Relaxed structures: amorphous Si38Ge30S32

A learned potential made each cell by melting and quenching, and DFT then relaxed it at 0 K.

A cell of the glass, with its volume free (30 Ge, 32 S and 38 Si atoms), relaxed in r2SCAN+rVV10:
100
Lattice="13.0704 0 0 0 13.0704 0 0 0 13.0704" pbc="T T T"
Ge 12.812 10.596 0.042
Si 7.667 9.663 0.524
S 12.384 12.817 0.455
S 0.705 4.303 0.786
Ge 0.875 8.225 0.831
S 10.546 2.941 0.866
Si 3.447 8.256 0.857
Ge 9.513 6.399 1.13
Si 4.329 4.089 1.221
Si 9.257 11.253 1.223
S 7.415 1.114 1.297
Si 7.667 4.953 1.52
S 10.971 9.817 1.537
Si 4.054 6.251 1.996
Ge 8.661 2.898 2.146
Ge 4.151 11.988 2.174
S 1.99 12.707 2.248
Si 6.772 8.877 2.545
Ge 6.338 6.513 2.744
Ge 4.393 9.533 2.758
Ge 5.757 0.728 2.885
S 12.955 2.093 3.082
Si 4.723 2.861 3.241
Si 10.68 6.496 3.285
S 0.678 8.93 3.294
Ge 0.136 6.532 3.419
Si 11.861 9.865 3.505
Si 8.766 11.795 3.519
Si 2.687 6.293 3.849
Si 1.346 0.813 3.911
S 10.49 12.976 4.096
Si 8.316 9.583 4.207
Ge 9.557 3.04 4.406
Si 10.349 8.454 4.47
Si 7.062 12.987 4.708
Ge 2.956 2.342 4.79
Si 3.663 8.262 4.785
Ge 11.939 2.891 4.962
Si 6.877 5.974 4.977
Si 11.877 11.633 4.965
Ge 6.105 3.718 5.107
Ge 9.251 5.396 5.054
Si 7.78 2.014 5.542
Ge 2.256 4.606 5.499
Ge 12.959 5.117 5.483
S 0.591 12.678 5.543
S 4.111 11.375 5.58
Ge 5.647 7.698 6.128
S 2.193 8.75 6.319
Ge 7.205 9.64 6.32
S 4.01 1.46 6.6
Si 10.664 8.815 6.776
Ge 6.1 11.963 6.782
S 11.188 10.923 6.879
Ge 11.773 1.366 6.965
Si 4.934 3.303 7.175
Si 3.051 10.497 7.156
Si 3.473 5.03 7.515
Ge 9.964 5.31 7.563
Si 12.275 5.779 7.652
S 0.699 2.286 7.782
Si 8.217 2.258 7.842
S 8.765 8.695 7.765
S 12.26 7.927 7.996
S 10.216 3.053 8.078
Ge 4.741 6.929 8.281
S 1.55 11.504 8.332
S 8.298 0.263 8.56
S 4.465 10.227 8.796
Si 0.323 4.013 8.922
Ge 6.456 3.407 9.04
S 2.466 4.278 9.335
Ge 6.586 5.849 9.504
S 4.192 0.431 9.588
Si 8.942 6.024 9.71
Si 3.136 11.669 9.724
Ge 3.178 8.111 9.876
S 7.335 11.283 10.604
Si 7.854 0.324 10.676
S 12.638 3.199 10.727
S 9.721 7.724 10.777
S 9.227 4.327 11.041
Ge 2.65 5.803 11.172
S 0.428 6.558 11.197
Ge 6.33 2.294 11.266
S 11.313 10.618 11.381
S 9.765 0.828 11.517
Si 4.282 1.088 11.617
S 2.52 11.205 11.688
Si 6.326 6.518 11.813
Ge 4.739 8.372 11.823
S 2.34 1.857 12.085
Si 12.657 4.84 12.104
Si 6.057 10.459 12.16
Si 8.363 7.662 12.491
Si 10.564 12.25 12.558
Si 2.538 3.863 12.838
Ge 6.24 4.306 12.826
Si 10.446 4.752 12.795
Ge 4.39 12.056 12.791

A cell of the glass, with its volume free (30 Ge, 32 S and 38 Si atoms), relaxed in r2SCAN+rVV10:
100
Lattice="13.092 0 0 0 13.092 0 0 0 13.092" pbc="T T T"
Ge 0.139 4.643 0.045
S 3.022 7.402 0.52
Si 3.136 12.893 0.623
Si 4.25 10.866 0.718
Si 9.454 6.445 0.76
Si 7.752 10.223 0.829
S 2.272 4.013 0.944
Ge 12.502 8.389 0.973
Si 9.532 11.653 0.996
S 6.023 1.936 1.079
S 8.362 4.607 1.109
Si 0.844 12.592 1.118
Ge 12.897 1.586 1.433
Si 11.699 6.132 1.459
Ge 10.502 1.686 1.774
Si 8.167 8.16 1.928
S 6.075 11.171 1.89
Ge 3.136 9.192 1.962
Si 4.287 1.182 2.134
S 5.232 5.443 2.394
Si 0.843 9.413 2.591
Si 9.417 3.599 2.708
Si 2.782 2.964 2.802
S 0.665 11.536 3.019
Ge 10.098 12.755 3.068
Ge 6.248 7.262 3.252
Si 11.137 5.056 3.503
Ge 0.604 2.244 3.638
S 9.218 9.053 3.594
Ge 5.71 12.823 3.667
Si 3.827 4.8 3.87
Si 8.053 0.594 4.007
S 7.877 2.762 3.976
Ge 4.386 8.771 4.016
S 2.094 6.03 4.051
S 12.752 4.108 4.485
S 0.508 8.725 4.55
Ge 11.78 11.575 4.63
S 7.358 6.381 5.018
Si 9.095 7.564 5.133
Si 2.405 7.863 5.094
S 10.826 6.327 5.202
Ge 5.025 10.821 5.237
Ge 12.728 0.694 5.444
S 4.812 4.632 5.777
S 4.493 1.18 5.903
S 10.855 1.971 5.883
S 2.897 11.325 5.966
S 7.941 13.021 6.035
Si 3.883 3.025 6.778
S 1.768 3.198 6.894
S 9.274 8.589 6.968
Si 9.673 0.659 7.06
Si 3.223 13.043 7.202
Si 1.235 1.143 7.263
Si 1.946 8.133 7.409
S 0.065 9.248 7.641
Ge 5.807 10.182 7.585
S 8.357 3.834 7.745
S 10.797 12.1 7.807
S 1.622 6.087 7.916
Ge 7.389 8.369 8.26
S 11.122 6.075 8.434
Ge 3.864 8.969 8.496
Ge 6.317 12.477 8.468
S 6.25 6.37 8.645
S 4.807 2.927 8.69
Ge 8.889 1.956 8.967
Si 9.825 4.561 9.092
S 0.658 0.847 9.329
Si 4.116 12.617 9.419
S 10.954 2.829 9.507
Si 12.578 9.055 9.71
Si 2.642 5.868 9.781
Si 4.644 7.186 9.866
Si 10.158 12.269 9.871
Si 3.38 3.699 10.113
Ge 3.26 10.569 10.151
Si 7.791 12.254 10.332
Ge 11.856 6.842 10.43
Ge 8.52 8.683 10.441
Ge 10.556 10.035 10.53
Si 1.809 2.023 10.799
S 8.716 4.964 10.895
Ge 7.719 1.38 11.21
Ge 1.124 10.074 11.157
Si 0.873 6.111 11.37
Ge 11.536 0.466 11.474
Ge 3.646 0.678 11.509
Si 9.596 6.783 11.506
Ge 7.163 10.353 11.623
S 4.832 4.087 11.681
Si 4.837 9.884 11.806
Si 5.51 2.088 12.084
Si 13.028 2.339 12.257
Ge 5.25 7.551 12.271
Si 12.899 11.682 12.364
Si 1.245 8.084 12.524
Ge 9.491 0.702 12.867
Ge 11.144 10.211 12.972

A cell of the glass, with its volume free (30 Ge, 32 S and 38 Si atoms), relaxed in r2SCAN+rVV10:
100
Lattice="13.0278 0 0 0 13.0278 0 0 0 13.0278" pbc="T T T"
S 12.619 12.946 0.005
Si 8.077 0.17 0.224
Si 0.727 6.415 0.428
Ge 10.915 9.052 0.389
S 2.858 0.452 0.684
Si 5.93 9.035 0.7
Si 0.208 8.625 0.836
Si 4.676 12.358 0.9
S 12.214 3.033 1.34
Ge 3.871 10.094 1.287
S 6.336 6.937 1.356
S 10.342 5.713 1.523
Si 10.18 3.486 1.69
Si 4.387 5.903 1.804
Si 4.485 3.581 1.958
Ge 12.562 5.137 2.159
Ge 7.386 9.987 2.262
S 2.373 3.278 2.428
Si 9.616 9.233 2.389
Si 7.511 12.319 2.408
S 5.542 0.18 2.704
Si 0.318 8.927 3.114
S 0.529 11.046 3.231
Ge 9.616 6.978 3.488
S 9.615 3.033 3.644
Ge 6.021 2.965 3.652
S 11.817 0.673 3.84
Si 3.88 10.001 3.753
Ge 7.973 4.642 3.922
Si 3.387 6.332 3.907
Si 2.294 8.323 4.16
Si 6.116 9.356 4.228
S 8.581 12.759 4.202
Si 2.169 4.381 4.289
S 11.823 8.034 4.331
S 2.202 0.392 4.547
Ge 12.8 4.36 4.598
Ge 10.128 10.031 4.605
Si 11.989 11.668 4.562
S 6.704 7.366 4.704
Si 12.382 2.021 5.413
Ge 3.488 11.806 5.463
Ge 4.932 6.397 5.745
Si 5.052 2.588 5.837
Si 7.336 12.174 5.913
S 6.731 10.156 6.091
Si 2.868 3.291 6.22
S 8.183 4.66 6.231
Si 1.464 1.426 6.284
Ge 5.296 0.254 6.453
S 12.101 5.608 6.476
Si 2.075 8.401 6.468
Si 6.149 4.453 6.751
S 10.831 2.001 6.918
Ge 12.569 11.417 6.922
Si 1.914 10.693 7.016
S 4.074 7.975 7.188
S 11.568 9.389 7.334
S 8.692 12.156 7.51
Ge 0.935 6.588 7.582
Si 2.275 4.646 8.051
Ge 11.286 4.044 8.248
Ge 11.597 0.182 8.492
Ge 7.778 1.11 8.529
Ge 0.852 1.09 8.623
Si 5.542 13 8.859
Si 6.007 5.007 9.017
S 6.802 7.04 8.983
Si 0.56 3.403 9.056
Ge 2.911 10.825 9.18
S 5.171 10.921 9.203
Si 11.612 9.099 9.43
Si 3.785 5.072 9.774
S 4.05 1.161 9.92
Ge 0.319 7.471 9.884
S 9.587 8.731 9.882
S 7.368 3.696 10.027
Si 9.619 0.68 10.106
Si 2.285 12.941 10.124
S 12.359 10.996 10.271
Ge 2.29 8.89 10.56
Si 3.75 7.075 10.994
Si 6.046 7.429 10.95
S 10.761 5.533 11.212
S 10.423 2.259 11.284
Si 12.895 5.619 11.431
Ge 0.632 3.292 11.462
S 6.609 9.362 11.739
S 9.26 12.045 11.665
Ge 3.027 3.937 11.765
Ge 9.748 7.487 11.812
Ge 6.87 3.782 12.267
Ge 11.388 11.212 12.298
Ge 7.504 6.17 12.361
Si 1.567 12.342 12.359
S 6.177 12.643 12.36
Ge 4.774 2.559 12.806
Ge 1.908 9.954 12.771
Ge 8.852 2.48 12.929
Si 2.974 6.022 12.979

A cell of the glass, with its volume free (30 Ge, 32 S and 38 Si atoms), relaxed in r2SCAN+rVV10:
100
Lattice="13.205 0 0 0 13.205 0 0 0 13.205" pbc="T T T"
S 1.798 5.189 0.083
S 11.674 1.699 0.264
S 4.759 4.275 0.875
Ge 5.931 7.945 0.856
Ge 4.356 9.873 0.862
Ge 9.396 5.607 1.34
S 1.74 0.098 1.41
S 5.266 0.45 1.397
Ge 8.434 3.384 1.701
Si 0.125 11.908 1.805
Ge 11.763 5.575 1.886
Si 12.65 7.783 1.892
S 11.146 9.308 2.048
Si 6.329 4.452 2.364
S 8.083 10.318 2.748
Si 6.329 6.79 2.902
S 2.898 6.995 2.896
Si 3.752 10.646 3.045
S 11.795 12.756 3.078
S 1.5 3.097 3.156
Si 8.571 6.791 3.283
Ge 1.39 10.376 3.342
Si 4.738 12.735 3.258
Si 1.775 0.994 3.361
Si 9.537 8.886 3.376
Si 1.08 7.973 3.543
Ge 9.277 2.876 4.047
Ge 11.323 4.352 4.04
S 5.367 3.56 4.128
Si 4.497 7.356 4.316
S 3.56 0.752 4.531
S 6.601 12.651 4.465
Si 0.027 0.014 4.565
Si 7.077 10.479 4.643
Si 0.147 3.452 4.801
Ge 4.824 9.645 4.89
Ge 8.472 5.122 4.971
S 10.361 9.642 5.24
S 0.641 11.278 5.447
Si 0.413 7.233 5.672
Si 6.27 4.628 5.772
Ge 10.505 5.697 6.097
Si 12.924 1.619 6.166
Si 11.374 7.89 6.176
S 9.876 12.801 6.24
Ge 4.487 6.134 6.395
Si 0.717 4.963 6.467
Ge 8.264 9.573 6.617
S 2.881 4.449 6.842
Ge 5.953 13.049 6.832
S 1.772 8.417 6.875
Ge 4.36 11.018 6.925
Si 2.02 11.704 7.22
S 6.382 3.121 7.301
Si 8.228 11.947 7.332
Ge 10.921 1.203 7.443
Ge 1.272 0.709 7.807
S 9.434 2.74 7.844
S 11.545 9.022 8.004
Ge 12.634 4.558 8.521
Ge 10.155 4.872 8.452
Si 0.367 8.574 8.513
Ge 4.33 7.344 8.571
Si 5.826 4.178 9.036
Si 4.629 9.716 8.951
Ge 3.422 4.053 9.152
S 6.462 6.298 9.212
Ge 12.432 0.571 9.291
Ge 1.088 10.679 9.272
S 8.713 12.554 9.452
Si 2.106 2.057 9.621
Ge 0.351 6.525 9.652
S 6.642 9.798 9.738
S 5.358 13.172 9.757
Si 2.694 6.18 9.923
Si 13.139 2.748 10.064
Si 6.917 11.839 10.362
Ge 12.453 11.659 10.528
Si 3.05 10.385 10.565
Ge 10.111 10.527 10.71
S 6.747 3.402 10.77
S 10.366 7.376 11.077
Si 3.894 12.508 11.21
S 2.554 0.971 11.443
Ge 6.951 5.583 11.44
S 10.021 3.761 11.467
Si 12.42 7.021 11.704
Si 11.985 3.233 12.07
Si 2.973 6.606 12.155
Si 8.866 6.729 12.511
Ge 2.586 8.991 12.533
S 7.186 11.972 12.459
Ge 9.321 1.885 12.826
Si 5.088 6.022 12.906
S 7.824 8.562 12.934
Si 12.432 11.141 12.889
S 10.315 11.383 12.885
Si 12.857 5.155 13.015
Ge 0.144 8.863 13.005
Si 5.157 12.021 13.173

A cell of the glass, with its volume free (30 Ge, 32 S and 38 Si atoms), relaxed in r2SCAN+rVV10:
100
Lattice="13.0591 0 0 0 13.0591 0 0 0 13.0591" pbc="T T T"
Si 11.549 3.459 0.032
S 9.011 1.248 0.18
Si 7.546 4.785 0.353
S 7.584 8.632 0.36
Ge 12.604 5.527 0.654
Ge 12.383 1.242 0.837
S 4.248 3.541 0.801
Ge 9.832 10.999 0.938
Ge 10.537 6.952 0.974
Ge 9.361 3.338 1.068
Si 3.553 5.543 1.208
Ge 5.374 8.661 1.389
Si 0.365 9.765 1.391
S 5.95 0.546 1.623
Si 11.216 9.097 1.717
S 1.451 1.846 1.764
Si 4.187 12.432 1.906
S 1.939 8.284 1.995
Ge 1.334 5.913 2.304
Ge 11.356 12.516 2.262
Si 7.09 5.499 2.569
Si 5.047 6.633 2.638
Si 2.184 0.11 2.824
S 9.007 6.515 2.892
S 8.501 11.164 2.91
Ge 4.737 10.373 3.017
Ge 0.461 11.518 3.035
Si 8.913 2.413 3.282
Ge 6.719 1.352 3.556
S 11.648 4.632 3.751
Si 2.909 9.084 3.916
Si 10.431 0.785 4.026
Ge 11.229 8.552 4.053
S 5.267 2.946 4.349
Si 9.262 9.876 4.434
S 12.45 1.416 4.505
Si 6.831 4.332 4.611
Si 1.577 5.822 4.706
Ge 3.734 6.914 4.685
S 3.013 0.585 4.773
Ge 10.577 6.312 4.899
S 7.532 8.791 5.036
S 8.717 3.489 5.147
S 1.702 3.711 5.147
Ge 1.244 10.341 5.071
Ge 6.096 10.556 5.051
Si 12.627 3.404 5.169
Ge 6.884 12.884 5.444
Si 9.253 12.891 5.837
Ge 12.467 9.088 6.109
S 10.148 10.978 6.056
Si 2.275 12.198 6.182
S 6.642 5.462 6.42
Si 0.384 6.891 6.434
Si 4.668 6.232 6.8
S 11.752 3.557 7.098
S 0.616 0.143 7.158
Si 11.508 5.689 7.212
Si 5.633 10.206 7.361
Si 5.813 0.575 7.526
S 9.451 0.669 7.791
Ge 4.115 11.951 7.755
Ge 4.989 8.121 8.221
S 7.58 10.582 8.228
Si 1.697 6.928 8.403
Ge 3.304 5.039 8.535
S 2.839 8.757 8.647
Si 7.697 12.713 8.58
S 12.799 10.301 8.704
S 8.084 6.951 8.946
Ge 5.157 2.536 8.969
Ge 1.476 3.172 9.028
Si 0.579 12.231 9.045
Ge 11.218 5.802 9.694
Si 2.825 12.202 9.715
S 3.145 1.38 9.75
Si 0.094 7.118 10.105
Si 6.281 7.367 10.099
S 12.348 0.331 10.277
S 8.742 3.387 10.377
Ge 11.197 3.345 10.51
Si 9.507 7.27 10.494
Ge 4.75 5.522 10.601
Si 12.433 9.329 10.61
S 8.146 12.703 10.674
S 10.268 9.29 10.903
S 1.231 3.852 11.312
Ge 6.571 9.44 11.302
Si 8.123 1.66 11.359
S 5.957 1.939 11.456
Ge 2.843 10.681 11.682
Si 1.07 5.966 11.823
Si 0.372 13.033 12.113
Si 5.645 3.96 12.247
Si 3.306 6.617 12.185
Ge 4.311 8.799 12.204
Si 0.517 10.64 12.292
Ge 2.48 1.415 12.44
Si 8.571 6.787 12.65
S 3.923 12.388 12.805

A cell of the glass, with its volume free (30 Ge, 32 S and 38 Si atoms), relaxed in r2SCAN+rVV10:
100
Lattice="12.9539 0 0 0 12.9539 0 0 0 12.9539" pbc="T T T"
S 5.389 8.973 0.122
Ge 7.246 0.391 0.436
S 12.645 10.148 0.423
Ge 4.198 2.985 0.633
Ge 11.277 5.223 0.611
S 10.825 12.875 0.713
Si 1.783 2.68 0.921
S 7.905 5.825 0.963
Ge 4.817 0.572 1.09
Si 9.243 4.137 1.113
Si 11.105 8.854 1.175
S 3.025 11.045 1.428
Ge 8.941 9.888 1.512
Si 4.703 5.098 1.616
Si 9.042 12.258 1.693
Ge 2.689 6.273 1.947
Si 4.605 9.758 2.046
S 0.192 12.229 2.949
S 11.571 2.712 3.028
Ge 11.955 5.799 2.989
S 3.549 8.106 3.038
S 11.949 8.127 3.005
Si 9.601 3.283 3.233
S 7.983 1.921 3.448
Ge 1.978 3.03 3.439
Si 2.136 11.391 3.392
Ge 5.149 0.776 3.563
S 5.543 4.685 3.613
Si 1.313 5.336 3.642
Si 8.122 9.166 3.632
Si 8.935 0.063 3.92
Ge 6.039 10.26 3.939
Si 4.347 2.945 4.211
S 8.11 7.101 4.17
Si 2.267 9.303 4.457
S 3.263 12.751 4.616
Si 12.662 0.05 4.907
Ge 6.799 12.391 4.869
S 9.068 4.294 5.021
Si 10.938 5.242 5.13
S 9.522 9.865 5.116
Si 0.672 2.142 5.316
S 10.531 0.093 5.39
Ge 4.356 9.597 5.582
Si 1.594 6.274 5.813
Ge 0.36 8.409 5.805
S 5.145 7.511 5.87
Si 9.042 7.943 5.914
S 0.473 11.519 6.294
Si 12.281 3.759 6.369
Si 4.243 2.672 6.596
S 10.675 6.769 6.63
Si 3.617 6.581 6.953
Si 2.117 1.8 7.177
S 0.733 5.039 7.443
Ge 6.452 12.291 7.415
S 7.65 8.244 7.518
Ge 4.332 10.996 7.566
Si 4.661 4.658 7.721
S 6.797 4.987 7.668
S 9.035 2.188 7.812
Ge 2.083 12.303 7.79
Si 5.684 1.508 8.101
Si 11.018 2.913 8.229
S 1.267 8.775 8.224
S 10.797 9.565 8.227
Si 7.327 3.165 8.676
S 11.947 1.014 8.882
Si 3.185 7.956 8.856
Si 8.87 9.215 8.983
S 4.73 9.384 9.137
Si 1.846 3.034 9.216
Ge 8.026 11.514 9.253
Ge 0.838 10.752 9.48
S 11.087 4.368 9.803
Ge 10.206 12.562 9.821
Ge 3.716 4.368 9.879
Si 4.67 1.106 10.248
Ge 11.36 10.458 10.307
S 2.474 1.125 10.39
Si 0.033 3.67 10.596
S 12.275 7.603 10.84
Ge 3.318 6.566 10.888
Si 7.267 3.736 10.977
S 4.88 12.053 10.996
Ge 8.684 7.983 11.164
S 2.107 9.979 11.234
Ge 12.503 1.487 11.296
Si 5.049 3.102 11.376
Si 7.017 11.807 11.467
Ge 10.204 1.045 11.804
Si 7.416 5.999 11.781
Si 0.649 8.719 12.141
Si 10.757 7.305 12.373
Ge 5.193 6.521 12.514
Si 7.485 9.658 12.547
Ge 1.506 0.457 12.616
Ge 8.419 2.432 12.597
Ge 1.682 6.667 12.746
Ge 0.525 4.513 12.775
